Relaxed structures: amorphous SiO2/HfO2 with an oxide layer of 75% Ho and 25% Ga

Each slab has the added oxide between SiO2 below and HfO2 above. Learned potentials melted, quenched and relaxed it. DFT then relaxed only its middle, for up to 12 steps.

A slab (Ga2Hf24Ho6O108Si24), relaxed in r2SCAN:
164
Lattice="10.5 0 0 0 10.5 0 0 0 30" pbc="T T F"
O 4.485 0.013 5.288
O 4.401 7.62 5.35
O 4.502 2.638 5.834
O 2.312 8.982 5.928
Si 3.951 9.093 5.886
O 3.802 5.15 6.03
Si 5.057 1.201 6.285
O 6.688 1.162 6.45
Si 4.222 6.594 6.631
O 2.048 3.235 6.662
Si 3.596 3.694 6.678
O 0.42 6.954 7.065
Si 1.615 8.083 7.137
O 8.996 0.065 7.337
O 10.227 4.294 7.287
O 5.656 6.439 7.373
O 4.698 9.013 7.35
O 2.917 7.122 7.546
O 8.428 6.353 7.563
Si 7.608 0.792 7.766
O 4.47 0.941 7.802
Si 0.862 3.185 7.762
Si 9.959 5.845 7.804
O 0.477 1.61 7.945
O 0.916 9.347 7.938
Si 10.395 0.1 8.199
O 4.059 3.789 8.226
Si 6.963 6.134 8.265
Si 5.059 10.08 8.498
O 8.03 2.126 8.637
O 6.933 4.547 8.556
O 6.671 10.283 8.665
O 1.39 3.783 9.189
O 6.907 7.259 9.431
Si 7.163 3.224 9.453
O 10.197 5.687 9.461
O 5.678 2.69 9.839
Si 4.407 3.71 9.828
O 10.02 10.389 9.761
O 4.355 9.958 9.926
Si 0.958 4.924 10.192
O 2.181 5.966 10.312
O 0.838 8.133 10.3
O 4.962 5.165 10.461
O 7.905 3.61 10.827
Si 10.227 9.191 10.83
O 3.287 3.15 10.873
Si 7.286 7.799 10.894
O 8.758 8.444 10.975
Si 1.952 7.323 11.164
O 3.384 8.044 11.29
Si 4.465 9.222 11.346
O 6.028 8.714 11.484
O 0.907 4.166 11.684
O 7.071 6.473 11.846
Si 5.645 5.576 11.889
Si 2.255 3.15 12.154
O 0.484 9.724 12.167
O 9.438 1.197 12.342
Si 7.343 3.172 12.308
O 1.564 1.692 12.401
O 6.705 1.696 12.356
O 6.051 4.173 12.605
O 1.321 6.902 12.579
O 4.152 10.101 12.67
Si 0.347 0.703 12.892
O 4.811 6.309 13.042
Ga 7.902 0.627 13.15
O 8.518 3.497 13.337
O 2.907 3.685 13.505
O 7.91 9.332 13.461
Ho 10.348 4.915 13.803
Ho 6.3 7.909 14.062
Ga 1.541 7.616 14.257
Si 3.841 10.065 14.277
O 0.378 0.409 14.5
Ho 4.772 4.562 14.615
O 10.385 8.03 14.699
O 2.916 8.751 14.689
O 1.631 5.841 14.925
O 3.391 0.893 15.039
O 8.053 0.988 15.001
O 8.61 5.326 14.978
O 6.342 3.127 15.123
O 10.416 3.22 15.084
O 5.231 9.611 15.063
Hf 9.189 9.452 15.168
Hf 8.359 3.14 15.461
O 5.831 6.282 15.56
O 7.755 8.058 15.629
Ho 1.531 1.984 15.855
Ho 5.967 1.243 16.314
O 3.482 4.718 16.49
Si 2.059 5.553 16.471
Hf 7.667 6.258 16.471
Ho 3.846 8.774 16.947
O 2.24 7.014 17.127
O 1.023 4.572 17.222
O 9.311 9.568 17.161
O 7.911 1.885 17.312
O 8.349 4.347 17.299
O 9.443 6.779 17.474
O 0.585 1.147 17.602
O 5.585 2.992 17.569
O 2.939 2.211 17.683
O 4.861 10.48 17.917
O 2.267 9.33 18.346
Hf 9.281 0.743 18.397
Hf 3.992 3.82 18.384
O 7.077 7.217 18.362
Hf 10.038 5.123 18.546
O 4.282 7.578 18.616
Hf 8.848 8.254 18.752
Hf 2.331 0.746 18.94
Hf 7.262 3.392 18.869
O 7.558 10.068 18.986
O 5.728 4.767 19.263
Hf 2.249 7.37 19.261
O 3.028 5.455 19.542
O 0.238 6.823 19.604
O 8.956 2.326 19.667
Hf 5.659 6.753 19.694
O 9.976 9.755 19.736
O 8.51 5.014 19.826
Hf 5.757 10.449 19.781
O 6.156 2.017 19.925
O 0.646 4.117 20.083
O 3.615 2.995 20.249
O 1.094 1.223 20.418
O 3.575 0.348 20.545
O 6.026 8.612 20.651
O 8.645 7.807 20.816
O 2.836 8.023 21
Hf 10.23 2.666 21.24
Hf 2.414 4.365 21.309
Hf 9.855 6.14 21.586
Hf 5.093 2.563 21.675
O 5.786 6.322 21.699
Hf 9.742 9.556 21.749
O 5.926 0.546 21.81
O 1.382 5.916 21.955
Hf 2.285 0.825 22.19
O 9.475 4.25 22.236
O 9.434 1.082 22.333
Hf 7.148 7.868 22.272
O 1.533 2.753 22.363
O 6.955 2.957 22.528
O 4.167 4.377 22.464
O 1 9.88 22.494
O 10.413 7.791 22.742
Hf 2.005 7.949 22.745
O 8.09 9.548 22.889
O 4.002 1.568 23.014
O 8.211 6.29 22.978
Hf 7.723 1.206 23.448
O 3.121 9.682 23.446
Hf 5.041 10.133 23.427
Hf 4.809 6.09 23.487
O 5.607 8.161 23.598
Hf 7.847 4.333 23.663
O 3.055 6.822 23.99
O 6.193 5.092 24.462
O 6.281 0.514 24.618
O 8.446 2.677 24.567

A slab (Ga2Hf24Ho6O108Si24), relaxed in r2SCAN:
164
Lattice="10.5 0 0 0 10.5 0 0 0 29" pbc="T T F"
O 0.985 2.749 5.319
O 1.237 5.369 5.446
O 4.037 5.784 5.517
O 2.121 0.061 5.693
O 10.129 0.573 5.694
O 2.299 7.861 5.671
O 9.185 4.072 5.902
Si 1.067 1.28 6.028
Si 0.334 4.105 6.016
O 6.572 4.59 6.005
Si 2.515 6.272 5.994
O 8.583 8.67 5.998
O 7.373 2.01 6.081
O 6.233 7.219 6.065
Si 5.492 5.781 6.331
Si 7.741 3.559 6.532
O 6.373 9.893 6.538
Si 1.964 9.177 6.568
Si 9.562 9.841 6.606
Si 7.108 8.425 6.697
Si 7.122 0.737 7.096
O 0.416 9.106 7.118
O 8.574 0.166 7.623
O 1.441 1.63 7.597
O 0.587 4.054 7.617
O 2.531 6.176 7.611
O 5.068 5.57 7.891
O 2.905 9.26 7.894
O 7.752 3.458 8.188
O 3.155 3.699 8.162
Si 1.657 3.068 8.333
O 7.347 8.009 8.257
O 6.284 1.317 8.352
Si 3.575 5.255 8.446
Si 6.883 2.553 9.225
Si 2.761 9.429 9.496
O 1.174 3.052 9.833
Si 7.773 7.568 9.762
O 1.554 8.361 9.835
O 2.235 0.402 10.007
O 5.678 3.351 9.972
O 3.399 5.546 10.01
O 8.019 6.006 10.116
O 9.222 8.239 10.168
O 4.16 8.993 10.202
O 7.796 2.012 10.467
Si 0.236 8.586 10.708
O 6.134 0.113 10.786
O 6.678 8.111 10.871
O 0.006 10.156 11.07
Si 5.44 9.2 11.192
Si 0.583 3.496 11.261
O 9.62 4.18 11.258
Si 1.299 0.615 11.388
Si 8.391 5.237 11.548
Si 7.093 1.106 11.648
Si 5.71 3.601 11.592
Si 3.119 5.252 11.595
O 0.568 2.005 11.927
O 1.674 4.53 11.851
O 4.307 4.215 12.049
O 6.989 4.501 11.952
O 0.392 7.827 12.125
O 5.909 2.124 12.37
O 3.135 6.628 12.38
O 2.224 0.095 12.558
O 8.097 0.381 12.637
O 8.818 6.214 12.745
Ho 8.654 8.591 12.779
O 5.13 9.288 12.762
Ga 1.854 7.595 13.23
Ho 3.89 0.797 13.594
O 8.388 3.267 14.255
O 2.834 8.756 14.306
Ho 9.556 1.505 14.432
O 9.865 9.246 14.36
O 7.39 8.234 14.453
O 3.046 2.404 14.596
O 0.535 3.379 14.64
Ho 9.639 5.011 14.681
O 1.327 6.863 14.92
Ho 5.31 8.591 14.898
O 4.645 0.069 15.446
Si 1.722 2.638 15.482
Ho 6.584 3.699 15.52
O 4.81 4.818 15.471
O 8.11 0.429 15.627
O 0.942 1.159 15.718
O 7.865 5.437 15.689
Si 2.417 7.874 15.664
Hf 8.641 8.978 15.82
O 3.944 7.4 16.037
O 2.004 3.428 16.887
O 1.949 8.848 16.882
Hf 4.57 5.692 17.18
O 9.193 7.546 17.199
O 6.434 9.68 17.165
O 6.233 1.98 17.265
O 9.308 2.165 17.272
O 6.232 7.065 17.308
Hf 4.745 0.482 17.429
O 9.911 4.881 17.389
O 2.869 1.114 17.524
O 6.326 4.578 17.516
O 9.665 9.984 17.455
Hf 1.054 0.236 17.61
O 2.506 6.296 17.585
Hf 7.944 0.693 17.712
Hf 8.014 5.796 17.686
Ga 1 5.437 18.117
O 4.194 4.128 18.602
O 4.273 9.363 18.556
Hf 2.681 2.808 18.75
Hf 2.63 8.008 18.822
Hf 6.15 8.347 18.845
Hf 9.693 3.19 18.9
Hf 6.125 3.243 19.021
Hf 9.616 8.491 19.021
O 8.015 4.254 19.117
O 1.046 9.328 19.128
O 7.874 9.534 19.122
O 0.817 1.558 19.156
O 4.569 1.719 19.284
O 1.065 4.008 19.262
O 0.732 6.899 19.285
O 4.438 6.99 19.291
O 7.82 1.814 19.374
O 7.921 7.034 19.354
O 2.643 5.241 20.939
O 6.152 5.246 20.936
O 9.649 5.245 20.942
O 2.645 10.489 20.938
O 6.154 10.493 20.936
O 9.655 10.492 20.931
O 2.647 2.513 21.138
O 6.15 2.517 21.128
O 9.649 2.52 21.129
O 2.658 7.766 21.134
O 6.157 7.769 21.126
O 9.66 7.767 21.134
Hf 0.896 1.399 21.421
Hf 4.4 1.402 21.423
Hf 7.902 1.401 21.417
Hf 0.906 6.65 21.428
Hf 4.406 6.653 21.421
Hf 7.906 6.652 21.422
Hf 2.648 3.985 22.523
Hf 6.151 3.987 22.517
Hf 9.649 3.986 22.523
Hf 2.658 9.235 22.523
Hf 6.159 9.235 22.518
Hf 9.659 9.238 22.519
O 0.901 0.024 22.892
O 4.403 0.026 22.891
O 7.911 0.026 22.886
O 0.894 2.833 22.95
O 4.402 2.837 22.948
O 7.898 2.836 22.945
O 0.9 5.274 22.9
O 4.399 5.277 22.889
O 7.897 5.278 22.895
O 4.413 8.085 22.95
O 7.906 8.085 22.947
O 0.911 8.082 22.955

A slab (Ga2Hf24Ho6O108Si24), relaxed in r2SCAN:
164
Lattice="10.5 0 0 0 10.5 0 0 0 29" pbc="T T F"
O 5.09 1.649 5.222
O 2.459 2.173 5.237
O 3.092 10.142 5.204
O 7.808 2.2 5.487
O 2.63 7.328 5.511
Si 3.602 1.123 5.707
O 6.095 4.151 5.748
O 10.441 2.784 5.802
Si 6.279 2.517 5.939
O 2.141 4.635 5.895
O 9.418 0.23 5.965
O 0.182 6.115 5.957
Si 1.507 3.139 6.134
Si 3.26 8.761 6.054
Si 9.194 1.832 6.263
Si 1.749 6.162 6.287
O 4.846 8.746 6.278
O 8.343 5.433 6.394
O 9.32 8.074 6.521
Si 6.777 5.261 6.739
O 6.265 6.781 6.694
O 7.219 9.412 6.817
Si 9.443 6.507 6.893
Si 8.832 9.543 6.918
Si 6.088 8.315 7.184
O 3.617 1.126 7.338
O 6.202 2.205 7.537
O 2.619 8.9 7.532
O 1.699 2.822 7.729
O 8.988 1.961 7.888
O 1.749 6.509 7.895
O 6.53 4.688 8.239
Si 3.077 2.262 8.365
O 9.324 9.931 8.416
O 4.138 3.494 8.465
O 9.465 6.393 8.525
Si 5.746 3.326 8.616
Si 2.61 7.685 8.607
O 5.972 8.357 8.817
O 3.969 6.852 8.921
Si 9.285 0.928 9.109
O 2.884 1.486 9.738
Si 5.03 7.648 9.9
O 1.92 8.364 9.884
O 10.47 1.623 9.962
O 10.109 4.147 9.971
Si 9.655 5.726 10.003
O 5.927 2.777 10.146
O 8.099 0.715 10.217
O 8.151 5.778 10.657
O 4.268 8.739 10.831
O 5.806 6.708 10.948
O 0.035 6.62 10.988
Si 10.446 2.958 11.088
Si 2.651 1.267 11.289
Si 2.682 8.725 11.266
Si 5.57 2.329 11.653
Si 7.248 6.606 11.658
Si 8.235 1.06 11.785
O 1.43 2.219 11.791
O 2.343 10.253 11.751
O 4.125 1.612 11.977
O 9.167 2.362 12.009
O 7.772 8.053 12.208
O 6.701 1.346 12.27
O 0.288 4.202 12.367
O 2.316 7.672 12.385
O 5.572 3.673 12.561
O 8.828 10.35 12.72
Ho 0.644 6.472 12.939
O 7.125 5.786 13.053
Si 8.468 8.922 13.382
Ga 1.08 3.143 13.63
Si 6.368 4.514 13.648
O 2.956 3.333 13.712
O 9.726 8.059 14.083
O 7.416 3.691 14.556
O 1.203 1.595 14.723
O 5.279 5.136 14.732
Ho 3.56 1.639 14.846
O 2.162 6.985 14.82
O 7.662 9.194 14.795
O 0.73 4.634 14.965
Ho 2.943 4.889 15.087
O 5.803 1.395 15.407
O 5.322 7.856 15.768
Hf 3.299 7.979 15.936
O 8.089 6.414 16.141
O 3.651 10.029 16.112
Hf 7.269 2.557 16.153
Hf 9.175 8.229 16.159
Ga 0.277 1.331 16.253
O 9.301 2.529 16.332
O 3.46 3.156 16.339
Hf 6.125 6.084 16.299
Ho 6.101 9.889 16.254
Ho 9.914 4.915 16.637
O 9.916 10.21 16.715
O 3.751 6.079 16.782
O 6.589 4.155 17.216
O 10.458 7.202 17.373
O 1.794 1.163 17.472
O 7.738 8.874 17.46
O 7.133 1.039 17.723
O 2.598 8.167 17.84
O 0.983 4.051 17.955
Hf 2.779 2.958 18.208
Hf 3.125 10.251 18.205
O 5.741 6.457 18.368
Hf 8.947 0.108 18.526
O 5.131 9.641 18.549
O 8.915 4.455 18.701
Hf 3.717 6.201 18.723
O 4.096 1.47 18.818
O 4.071 4.359 18.939
O 9.788 1.754 19.143
Hf 6.976 4.589 19.199
Hf 0.893 8.032 19.249
Ho 6.875 8.12 19.319
O 9.712 9.018 19.372
Hf 5.951 1.003 19.456
Hf 0 3.497 19.635
O 2.04 9.631 19.791
O 6.95 2.724 19.91
O 2.029 6.405 19.855
O 7.385 10.126 19.947
O 1.858 2.803 19.997
O 7.583 6.261 20.048
O 0.709 1.019 21.577
O 5.958 1.014 21.588
O 0.704 4.515 21.577
O 5.954 4.509 21.59
O 0.706 8.017 21.578
O 5.955 8.005 21.59
O 3.238 1.014 21.772
O 8.486 1.012 21.782
O 3.234 4.518 21.775
O 8.481 4.509 21.79
O 3.235 8.017 21.774
O 8.484 8.011 21.785
Hf 2.12 2.765 22.056
Hf 7.369 2.759 22.077
Hf 2.119 6.266 22.058
Hf 7.369 6.26 22.076
Hf 2.121 9.766 22.058
Hf 7.373 9.761 22.072
Hf 4.704 1.012 23.169
Hf 9.961 1.013 23.167
Hf 4.702 4.513 23.171
Hf 9.961 4.51 23.169
Hf 4.703 8.012 23.171
Hf 9.959 8.012 23.168
O 0.757 2.765 23.534
O 5.999 2.76 23.549
O 0.755 6.263 23.535
O 6 6.258 23.549
O 0.755 9.768 23.533
O 5.999 9.762 23.54
O 3.557 2.765 23.585
O 8.814 2.759 23.602
O 3.557 6.267 23.59
O 8.815 6.263 23.599
O 3.556 9.764 23.593
O 8.813 9.764 23.599

A slab (Ga2Hf24Ho6O108Si24), relaxed in r2SCAN:
164
Lattice="10.5 0 0 0 10.5 0 0 0 29" pbc="T T F"
O 4.387 8.602 5.204
O 2.157 7.042 5.344
O 7.006 9.18 5.369
O 1.742 9.541 5.422
O 4.971 0.527 5.614
O 9.665 8.575 5.631
Si 2.89 8.423 5.779
Si 5.517 9.542 5.92
O 10.315 5.756 6.023
O 5.868 2.868 6.058
O 2.182 4.626 6.083
O 7.888 6.806 6.127
O 10.125 0.453 6.151
O 8.047 4.34 6.228
Si 8.16 8.385 6.202
Si 0.329 9.527 6.241
Si 1.388 6 6.321
O 3.144 2.26 6.366
Si 4.702 1.822 6.525
O 0.4 2.81 6.542
Si 8.85 5.644 6.692
Si 1.938 3.24 6.846
Si 7.188 3.207 6.95
Si 9.874 1.693 7.123
O 8.286 2.009 7.105
O 3.113 8.473 7.396
O 5.635 9.435 7.534
O 8.072 8.752 7.797
O 0.643 9.047 7.779
O 1.496 6.551 7.852
O 4.987 1.571 8.117
O 8.966 5.626 8.315
Si 1.843 8.073 8.32
O 1.97 3.516 8.431
O 6.578 3.609 8.42
O 10.328 1.296 8.608
Si 6.776 9.222 8.661
Si 5.606 2.622 9.252
O 6.189 7.902 9.456
Si 2.615 3.072 9.86
O 4.217 3.145 9.88
Si 9.116 5.831 9.903
O 1.88 8.154 9.905
O 7.188 10.261 9.867
Si 0.381 1.227 10.098
O 2.007 1.559 10.217
O 0.136 5.369 10.229
O 6.679 2.357 10.446
O 9.068 7.394 10.351
O 8.134 4.751 10.611
Ga 9.208 9.101 10.805
O 0.106 10.278 10.766
O 10.199 2.454 10.879
O 4.001 7.152 10.89
Si 5.522 7.723 10.927
O 2.205 4.07 11.056
Si 2.551 7.694 11.312
Si 7.308 3.567 11.398
Si 1.015 5.044 11.511
O 5.456 9.226 11.543
Si 6.734 10.231 11.607
O 6.406 6.788 11.848
O 5.991 4.232 12.019
O 1.648 6.471 12.055
O 8.134 9.615 12.13
O 2.393 8.839 12.396
Si 9.948 2.838 12.451
O 8.332 2.921 12.504
O 6.23 0.904 12.559
O 0.12 4.362 12.69
Si 6.145 5.592 12.939
Ho 1.888 0.383 13.07
O 0.27 1.855 13.391
O 4.786 5.845 13.749
O 7.436 5.396 13.842
O 3.582 1.233 14.139
Ho 1.123 7.66 14.164
O 0.794 9.73 14.379
Hf 5.591 1.151 14.473
O 5.51 3.077 14.961
O 6.611 10.008 15.092
Ga 3.746 5.835 15.24
O 2.579 4.362 15.267
O 2.76 7.353 15.337
Hf 3.392 2.604 15.792
Ho 0.157 4.06 15.84
Ho 6.755 4.824 15.774
O 0.183 6.59 15.804
Ho 10.344 0.293 16.041
O 9.218 2.276 16.013
O 7.053 7.336 16.026
Si 7.226 8.967 16.134
O 1.598 1.885 16.276
O 8.847 9.071 16.298
O 4.848 1.203 16.492
O 8.806 4.967 16.539
O 4.942 5.788 16.647
Hf 9.022 6.935 17.048
O 0.968 9.521 17.335
Ho 1.805 7.43 17.447
O 6.555 9.099 17.643
O 6.839 3.565 17.737
O 3.549 2.99 17.854
O 0.169 3.57 17.883
O 3.806 8.363 17.889
Hf 8.83 2.611 17.995
Hf 5.493 7.236 18.021
Hf 5.506 2.004 18.22
O 2.464 5.64 18.317
O 10.152 1.034 18.416
O 7.383 1.121 18.438
Hf 1.504 2.14 18.427
O 10.263 7.547 18.408
O 7.47 6.383 18.452
Hf 0.195 9.521 19.215
O 2.069 0.45 19.308
O 5.051 0.52 19.424
Hf 3.5 4.531 19.424
O 5.141 5.837 19.425
Hf 6.947 4.729 19.511
Hf 3.542 9.604 19.474
Hf 6.95 9.939 19.489
O 8.537 3.497 19.82
O 8.748 9.161 19.812
O 5.34 3.321 19.87
O 1.847 8.46 19.887
O 5.432 8.52 19.907
O 1.984 3.269 19.962
O 0.046 4.566 21.573
O 3.546 4.567 21.575
O 7.048 4.564 21.574
O 0.054 9.817 21.569
O 3.553 9.812 21.57
O 7.048 9.816 21.572
O 0.047 2.041 21.767
O 3.549 2.039 21.761
O 7.045 2.038 21.765
O 0.043 7.29 21.768
O 3.547 7.287 21.771
O 7.051 7.286 21.762
Hf 1.798 3.156 22.053
Hf 5.296 3.158 22.055
Hf 8.795 3.156 22.056
Hf 1.796 8.403 22.053
Hf 5.3 8.404 22.054
Hf 8.796 8.406 22.053
Hf 0.048 0.568 23.154
Hf 3.55 0.568 23.152
Hf 7.046 0.57 23.156
Hf 0.042 5.818 23.159
Hf 3.544 5.818 23.16
Hf 7.047 5.82 23.157
O 1.794 4.522 23.529
O 5.294 4.526 23.53
O 8.795 4.526 23.529
O 1.801 9.773 23.524
O 5.301 9.775 23.527
O 8.801 9.779 23.521
O 1.801 1.714 23.577
O 5.295 1.719 23.583
O 8.795 1.719 23.583
O 1.791 6.965 23.583
O 5.3 6.967 23.581
O 8.793 6.97 23.588

A slab (Ga2Hf24Ho6O108Si24), relaxed in r2SCAN:
164
Lattice="10.5 0 0 0 10.5 0 0 0 29" pbc="T T F"
O 2.104 0.169 5.331
O 1.002 2.716 5.269
O 2.278 7.878 5.29
O 9.487 4.816 5.386
O 1.642 5.239 5.397
O 3.65 2.209 5.534
O 10.461 9.365 5.593
Si 0.465 4.179 5.811
Si 2.14 1.703 5.883
Si 1.547 9.244 5.872
O 7.857 9.764 5.939
O 6.905 5.936 6.034
O 4.192 6.049 5.976
Si 2.596 6.413 5.995
O 9.032 7.354 5.976
O 5.622 3.816 6.133
Si 8.516 5.862 6.247
O 6.033 1.217 6.305
Si 9.152 8.893 6.405
Si 4.952 2.414 6.481
Si 5.515 5.344 6.648
Si 6.982 0.121 7.008
O 0.287 3.91 7.401
O 2.01 1.713 7.519
O 1.738 9.137 7.476
O 2.138 6.531 7.55
O 8.753 5.523 7.811
O 6.092 9.52 7.838
O 8.085 0.843 7.991
O 4.447 2.524 8.032
O 9.304 9.105 8.04
O 5.449 5.414 8.284
O 3.814 0.083 8.399
Si 2.284 7.912 8.373
Si 9.769 4.477 8.501
Si 3.244 1.565 8.562
O 3.886 8.082 8.621
Si 4.805 9.402 8.809
Si 9.123 10.461 8.993
O 8.891 3.445 9.397
O 0.25 5.267 9.486
O 10.411 0.895 9.593
O 1.349 7.818 9.686
O 2.443 2.072 9.838
Si 5.514 5.186 9.878
O 7.074 5.113 10.289
O 5.319 9.344 10.319
O 4.798 3.832 10.374
O 8.596 9.755 10.369
Si 1.012 1.712 10.528
Si 7.921 3.757 10.663
Si 0.949 4.777 10.832
O 2.532 5.094 10.838
O 6.91 2.48 10.862
O 4.842 6.337 10.901
O 0.536 3.22 11.04
Si 1.153 7.574 11.258
Si 5.403 2.796 11.487
O 4.34 1.589 11.648
Si 3.44 6.087 11.74
O 1.632 0.898 11.805
O 0.438 6.106 11.763
Si 9.143 9.266 11.835
O 2.659 7.528 11.864
O 0.18 8.675 11.859
O 8.6 4.133 12.1
Ho 6.032 8.453 12.098
O 8.233 8.003 12.343
Si 2.945 1.618 12.534
O 9.176 0.038 12.783
O 2.589 3.136 12.893
O 5.68 3.517 12.898
O 3.613 5.63 13.268
O 6.048 10.154 13.26
Ga 7.377 3.67 13.498
Ho 9.315 6.193 13.556
O 3.305 0.729 13.871
O 5.233 7.564 14.022
Ga 1.533 3.545 14.339
O 0.617 1.944 14.436
O 7.855 2.218 14.436
Hf 9.421 0.883 14.533
O 0.567 5.117 14.526
O 7.72 5.165 14.452
Si 4.206 6.457 14.549
Hf 5.017 0.155 14.752
O 4.964 5.363 15.52
O 3.02 7.039 15.534
O 8.985 7.241 15.527
O 0.158 10.01 15.487
O 5.414 1.857 15.705
O 2.705 3.084 15.737
Ho 1.92 0.732 15.785
O 8.05 10.406 15.757
O 3.776 9.735 16.053
Ho 7.042 6.062 16.33
Ho 1.08 6.157 16.448
Hf 7.405 2.007 16.526
O 9.383 2.142 16.534
Hf 4.493 3.609 16.455
Hf 9.27 8.913 16.596
O 6.622 3.851 17.128
Hf 3.792 8.101 17.281
O 5.684 7.623 17.514
O 0.419 7.967 17.468
O 1.081 1.096 17.731
O 0.824 4.401 17.652
O 6.781 0.829 17.911
O 2.624 6.625 18.134
Hf 10.352 2.785 18.16
O 4.011 4.091 18.193
O 7.826 6.009 18.308
O 8.321 8.717 18.294
O 2.89 9.172 18.71
O 3.832 1.163 18.779
O 8.691 3.268 19.054
Hf 7.058 4.359 19.329
Hf 6.909 7.749 19.268
Hf 1.331 7.892 19.297
Hf 2.037 0.642 19.407
Hf 5.639 0.853 19.414
Ho 2.292 4.599 19.363
O 1.103 2.569 19.819
O 5.931 2.751 19.938
O 5.838 9.412 19.9
O 0.667 9.684 19.932
O 5.955 6.038 19.961
O 0.767 6.115 19.955
O 7.228 0.851 21.538
O 7.231 4.358 21.541
O 7.229 7.85 21.545
O 1.981 0.855 21.55
O 1.984 4.353 21.557
O 1.981 7.848 21.55
O 4.701 0.844 21.739
O 9.957 0.854 21.74
O 4.707 4.347 21.747
O 9.958 4.35 21.744
O 4.705 7.844 21.745
O 9.956 7.852 21.738
Hf 0.575 2.602 22.039
Hf 5.818 2.596 22.022
Hf 0.575 6.101 22.035
Hf 5.824 6.097 22.033
Hf 0.573 9.601 22.03
Hf 5.819 9.596 22.028
Hf 3.237 0.843 23.135
Hf 8.484 0.851 23.124
Hf 3.24 4.344 23.14
Hf 8.485 4.35 23.127
Hf 3.237 7.842 23.136
Hf 8.488 7.851 23.127
O 1.945 2.595 23.514
O 7.193 2.603 23.49
O 1.945 6.103 23.512
O 7.194 6.102 23.506
O 1.945 9.6 23.502
O 7.193 9.607 23.497
O 4.389 2.59 23.558
O 9.633 2.599 23.56
O 4.389 6.092 23.563
O 9.634 6.103 23.554
O 4.388 9.593 23.561
O 9.634 9.601 23.553

A slab (Ga2Hf24Ho6O108Si24), relaxed in r2SCAN:
164
Lattice="10.5 0 0 0 10.5 0 0 0 29" pbc="T T F"
O 3.56 4.599 5.152
O 1.228 3.155 5.354
O 6.222 5.467 5.406
O 5.62 2.829 5.478
O 1.014 5.761 5.504
O 0.452 0.403 5.749
Si 5.069 4.354 5.798
Si 2.032 4.522 5.803
O 8.871 6.285 5.819
O 6.392 0.08 5.862
O 6.923 8.059 5.927
O 0.21 8.219 6.009
Si 7.275 6.494 6.161
Si 0.953 1.858 6.315
Si 10.4 6.647 6.306
Si 6.131 1.59 6.43
Si 7.186 9.444 6.742
Si 10.399 9.663 6.682
O 2.431 1.623 6.925
O 8.786 9.761 6.852
O 7.603 1.926 6.989
O 10.278 2.245 7.37
O 4.848 4.446 7.405
O 2.263 4.556 7.415
O 5.017 1.381 7.583
O 8.531 4.134 7.745
O 7.056 6.276 7.752
Si 8.781 2.547 7.877
O 0.083 6.417 7.916
Si 3.51 1.493 8.117
O 0.661 9.747 8.127
O 6.623 9.384 8.277
Si 3.548 4.322 8.374
Si 7.683 5.137 8.683
O 3.064 0.186 8.926
O 3.448 2.837 9.021
Si 1.746 9.793 9.308
O 8.621 2.079 9.392
Si 10.328 6.281 9.518
O 3.47 5.337 9.614
O 8.802 5.797 9.68
O 2.482 8.4 9.737
O 8.835 9.416 9.729
O 6.64 4.532 9.754
Si 7.226 9.425 9.776
O 0.882 5.213 10.145
O 6.836 0.366 10.406
O 0.028 7.61 10.432
O 0.733 10.144 10.536
Si 7.917 1.522 10.727
Si 2.358 5.24 10.809
O 6.761 8.243 10.773
Si 9.975 9.117 10.842
Si 6.623 4.155 11.338
Si 2.885 8.15 11.287
O 7.09 2.637 11.502
O 4.385 8.765 11.474
O 9.111 1.094 11.708
O 2.567 6.606 11.686
O 2.551 3.991 11.798
O 5.113 4.225 11.821
Si 5.84 8.278 12.123
O 7.583 4.971 12.392
O 2.161 8.996 12.442
O 9.49 8.965 12.367
O 3.987 1.869 12.606
Si 3.892 3.46 12.596
O 5.61 6.883 12.816
Si 9.714 1.692 13.101
O 9.695 3.33 13.11
O 6.13 9.513 13.155
Ho 3.901 10.381 13.156
O 0.734 1.213 13.29
O 9.914 5.926 13.342
Si 8.892 4.719 13.405
Ho 0.6 7.678 13.436
O 3.978 4.135 14.062
Ho 8.252 9.52 14.339
O 8.815 1.173 14.352
Ho 6.164 5.689 14.45
Ga 0.853 0.245 14.832
O 8.162 4.504 14.86
O 2.14 7.054 14.91
O 10.411 9.132 14.893
O 2.628 10.14 14.877
O 7.246 7.471 15.1
Ho 2.754 5.085 15.499
Ho 9.733 3.203 16.114
O 4.681 5.838 16.133
Hf 2.737 8.561 16.131
O 0.526 1.357 16.213
O 4.612 8.687 16.234
O 0.843 4.67 16.431
Ga 6.37 8.376 16.394
O 7.33 9.953 16.419
O 1.99 9.556 17.688
O 2.483 7.054 17.783
O 6.479 1.95 17.884
O 9.241 4.531 17.904
O 9.421 1.964 17.972
O 6.272 7.346 17.998
Hf 7.871 0.535 18.074
O 2.394 1.817 18.069
Hf 4.405 5.986 18.117
O 9.525 7.019 18.144
O 9.616 9.876 18.072
Hf 0.789 0.654 18.201
Hf 0.666 5.752 18.188
O 3.066 4.561 18.274
O 5.948 4.754 18.493
Hf 7.785 5.801 18.627
Hf 2.509 3.033 19.504
Hf 6.194 2.976 19.517
Hf 2.442 8.533 19.502
Hf 9.602 8.52 19.549
O 4.233 9.516 19.513
O 7.514 9.618 19.456
Hf 9.506 3.188 19.619
O 0.741 4.347 19.564
Hf 5.87 8.519 19.707
O 0.847 7.101 19.946
O 0.84 9.665 19.9
O 0.692 1.849 20.019
O 4.355 2.315 20.042
O 7.863 4.362 20.012
O 4.348 6.959 19.969
O 7.87 1.774 20.058
O 7.83 7.128 20.111
O 2.554 3.006 21.71
O 6.057 3.01 21.707
O 9.548 3.013 21.711
O 2.57 8.256 21.703
O 6.064 8.259 21.703
O 9.556 8.26 21.709
O 2.559 0.48 21.899
O 6.063 0.484 21.898
O 9.561 0.483 21.901
O 2.563 5.728 21.902
O 6.063 5.731 21.905
O 9.563 5.734 21.913
Hf 0.81 1.596 22.192
Hf 4.311 1.598 22.187
Hf 7.811 1.602 22.19
Hf 0.815 6.844 22.192
Hf 4.314 6.847 22.189
Hf 7.811 6.85 22.195
Hf 2.56 4.26 23.295
Hf 6.059 4.26 23.295
Hf 9.558 4.261 23.299
Hf 2.565 9.509 23.288
Hf 6.064 9.512 23.287
Hf 9.562 9.513 23.293
O 0.812 0.156 23.718
O 4.312 0.159 23.712
O 7.814 0.162 23.715
O 0.804 2.964 23.665
O 4.31 2.966 23.662
O 7.804 2.968 23.668
O 0.815 5.406 23.725
O 4.309 5.41 23.72
O 7.809 5.411 23.724
O 0.82 8.215 23.659
O 4.318 8.217 23.66
O 7.808 8.219 23.667
